Relaxed crystal structures

Tl2Nb3Se6 (R32), relaxed in r2SCAN:
{"group": "R32", "cell": {"a": 6.11, "c": 25.138}, "sites": [["Tl", "6c", 0, 0, 0.1667], ["Nb", "3a", 0, 0, 0], ["Nb", "6c", 0, 0, 0.333], ["Se", "18f", 0.0003, 0.3314, 0.6015]]}

CsNb3Se6 (P6322), relaxed in r2SCAN:
{"group": "P6_322", "cell": {"a": 6.068, "c": 18.689}, "sites": [["Cs", "2c", "1/3", "2/3", 0.25], ["Nb", "2a", 0, 0, 0], ["Nb", "4f", "1/3", "2/3", 1.0007], ["Se", "12i", 0.334, 0.0029, 0.0886]]}

NbTl7Se2 (P-6m2), relaxed in r2SCAN:
{"group": "P-6m2", "cell": {"a": 3.501, "c": 26.28}, "sites": [["Nb", "1c", "1/3", "2/3", 0], ["Se", "2g", 0, 0, 0.0624], ["Tl", "2g", 0, 0, 0.177], ["Tl", "2h", "1/3", "2/3", 0.2881], ["Tl", "2g", 0, 0, 0.3948], ["Tl", "1d", "1/3", "2/3", 0.5]]}

NbPb8Se (P3m1), relaxed in r2SCAN:
{"group": "P3m1", "cell": {"a": 3.481, "c": 54.591}, "sites": [["Nb", "1b", "1/3", "2/3", 0], ["Se", "1a", 0, 0, 0.0301], ["Nb", "1b", "1/3", "2/3", 0.0624], ["Se", "1a", 0, 0, 0.0926], ["Pb", "1a", 0, 0, 0.1531], ["Pb", "1b", "1/3", "2/3", 0.2055], ["Pb", "1c", "2/3", "1/3", 0.2587], ["Pb", "1a", 0, 0, 0.3124], ["Pb", "1b", "1/3", "2/3", 0.3655], ["Pb", "1c", "2/3", "1/3", 0.4197], ["Pb", "1a", 0, 0, 0.4727], ["Pb", "1b", "1/3", "2/3", 0.5265], ["Pb", "1c", "2/3", "1/3", 0.5799], ["Pb", "1a", 0, 0, 0.6334], ["Pb", "1b", "1/3", "2/3", 0.6872], ["Pb", "1c", "2/3", "1/3", 0.7403], ["Pb", "1a", 0, 0, 0.7945], ["Pb", "1b", "1/3", "2/3", 0.8473], ["Pb", "1c", "2/3", "1/3", 0.9007], ["Pb", "1a", 0, 0, 0.9563]]}
